Relaxed point defects in BaB4S7 (Pmn21)

Each is one defect in a periodic cell, named by the atoms that it adds and removes. Nearby atoms may have rearranged, and its site needn't be the most stable one. Unless it was free, the lattice is the bulk crystal's, which may come from another functional.

One interstitial Cu atom (B32Ba8CuS56), relaxed in r2SCAN+rVV10 with the lattice free:
97
Lattice="0 11.1277 0.0078 0 5.5713 10.7514 13.357 -11.1352 -10.7552" pbc="T T T"
B 11.687 -7.394 -8.568
B 11.69 -1.819 -8.58
S 11.625 -3.663 -8.094
S 11.604 1.91 -7.971
S 10.178 -6.42 -7.78
S 10.169 -0.869 -7.777
B 8.335 -3.74 -5.871
B 8.33 1.819 -5.873
B 9.997 -6.549 -5.752
B 9.982 -0.992 -5.757
S 8.383 -1.906 -5.341
S 8.399 3.657 -5.333
S 6.686 -4.524 -5.237
S 6.678 1.039 -5.233
S 11.673 -7.155 -5.1
S 9.87 -4.7 -5.088
S 11.651 -1.626 -5.104
S 9.852 0.85 -5.094
B 11.694 -1.795 -3.203
B 11.662 3.684 -3.212
B 9.995 -4.605 -3.088
B 10.013 0.963 -3.076
Ba 6.677 -1.119 -2.666
S 11.614 1.865 -2.668
Ba 6.688 4.445 -2.662
S 11.533 -3.609 -2.559
S 8.359 -3.968 -2.412
S 3.188 -0.871 -2.403
S 10.164 -0.869 -2.412
S 5.005 1.596 -2.409
S 8.37 1.606 -2.412
S 3.2 4.695 -2.408
S 10.176 4.692 -2.399
S 4.995 7.17 -2.408
B 5.038 1.819 -0.491
B 8.331 1.82 -0.499
B 5.033 7.383 -0.495
B 8.327 7.382 -0.487
B 3.383 -0.98 -0.373
B 9.978 -0.991 -0.377
B 3.386 4.573 -0.373
B 9.981 4.584 -0.369
S 4.977 -1.906 0.037
S 8.377 -1.905 0.025
S 4.987 3.659 0.029
S 8.387 3.658 0.04
Ba 0.004 6.674 0.001
S 6.686 1.039 0.143
S 6.679 6.602 0.147
S 11.643 -1.612 0.277
S 3.513 0.863 0.291
S 9.853 0.856 0.276
Ba 0.004 1.148 0.303
S 1.721 3.952 0.281
S 11.655 3.984 0.273
S 3.512 6.42 0.28
S 9.851 6.427 0.295
S 1.71 9.548 0.277
B 1.677 3.741 2.187
B 1.675 9.316 2.175
B 3.342 0.983 2.319
B 10.019 0.984 2.288
B 3.345 6.548 2.292
B 10.022 6.546 2.323
Ba 6.69 -1.105 2.712
Ba 6.674 4.459 2.716
S 1.739 7.472 2.661
S 1.76 1.918 2.776
S 0.004 4.499 2.808
S 0.004 10.055 2.846
S 4.998 1.611 2.965
S 8.379 1.621 2.967
S 3.186 4.715 2.976
S 4.985 7.184 2.971
S 8.366 7.175 2.969
S 3.195 10.266 2.978
B 5.034 1.827 4.874
B 5.029 7.395 4.884
B 3.367 4.586 5.003
B 3.383 10.143 4.999
Ba 0.004 6.748 5.075
S 4.965 3.664 5.414
S 4.981 9.229 5.415
Ba 0.004 12.243 5.416
S 1.691 3.981 5.655
S 3.494 6.436 5.667
S 1.713 9.509 5.652
S 3.512 11.985 5.661
B 1.702 3.692 7.535
B 1.671 9.34 7.553
B 3.369 6.53 7.668
B 3.352 12.098 7.679
Cu 0.004 6.426 8.013
S 1.75 13 8.088
S 1.832 7.526 8.197
S 0.004 10.074 8.208
S 0.004 4.312 8.291
